Relaxed structures from a DFT study of the reaction Al(CH3)3* → Al(CH3)2* + CH3* on Ru(0001) precovered with 13.8 Al per nm²

They can include metastable forms and reference structures, such as a clean host or a free molecule. Learned potentials proposed many of the starting structures, and made any amorphous part.

A slab (Al14Ru64), relaxed in rev-vdW-DF2 with the first 32 atoms held:
78
Lattice="10.8425 0 0 -5.4212 9.3898 0 0 0 25" pbc="T T F"
Ru 0 1.565 6
Ru 2.711 1.565 6
Ru 5.421 1.565 6
Ru 8.132 1.565 6
Ru -1.355 3.912 6
Ru 1.355 3.912 6
Ru 4.066 3.912 6
Ru 6.777 3.912 6
Ru -2.711 6.26 6
Ru 0 6.26 6
Ru 2.711 6.26 6
Ru 5.421 6.26 6
Ru -4.066 8.607 6
Ru -1.355 8.607 6
Ru 1.355 8.607 6
Ru 4.066 8.607 6
Ru 1.355 0.783 8.138
Ru 4.066 0.783 8.138
Ru 6.777 0.783 8.138
Ru 9.487 0.783 8.138
Ru 0 3.13 8.138
Ru 2.711 3.13 8.138
Ru 5.421 3.13 8.138
Ru 8.132 3.13 8.138
Ru -1.355 5.477 8.138
Ru 1.355 5.477 8.138
Ru 4.066 5.477 8.138
Ru 6.777 5.477 8.138
Ru -2.711 7.825 8.138
Ru 0 7.825 8.138
Ru 2.711 7.825 8.138
Ru 5.421 7.825 8.138
Ru -1.352 3.908 10.238
Ru -2.713 6.255 10.232
Ru 0.009 6.255 10.231
Ru -4.067 8.608 10.236
Ru -1.353 8.612 10.232
Ru 1.361 8.607 10.238
Ru 0.003 1.566 10.252
Ru 2.711 1.562 10.252
Ru 5.427 1.561 10.253
Ru 8.132 1.565 10.254
Ru 1.356 3.91 10.252
Ru 4.07 3.91 10.255
Ru 6.782 3.909 10.253
Ru 2.713 6.26 10.252
Ru 5.424 6.261 10.252
Ru 4.067 8.604 10.252
Ru -1.353 5.507 12.332
Ru -2.685 7.81 12.332
Ru -0.024 7.809 12.332
Ru 1.364 0.769 12.396
Ru 4.068 0.769 12.359
Ru 6.768 0.767 12.4
Ru 9.487 0.783 12.396
Ru -0.006 3.144 12.399
Ru 2.709 3.127 12.378
Ru 5.427 3.127 12.377
Ru 8.141 3.145 12.4
Ru 1.345 5.484 12.361
Ru 4.068 5.48 12.378
Ru 6.789 5.482 12.36
Ru 2.695 7.823 12.399
Ru 5.438 7.824 12.396
Al -1.356 7.043 14.43
Al 2.756 1.515 14.485
Al 5.383 1.515 14.489
Al 0.029 1.577 14.483
Al 8.112 1.577 14.486
Al 4.073 3.909 14.48
Al 1.343 3.967 14.487
Al 6.801 3.97 14.489
Al -1.349 4.197 14.473
Al 2.656 6.243 14.487
Al 5.487 6.246 14.485
Al -3.821 8.466 14.471
Al 1.112 8.46 14.473
Al 4.07 8.576 14.483
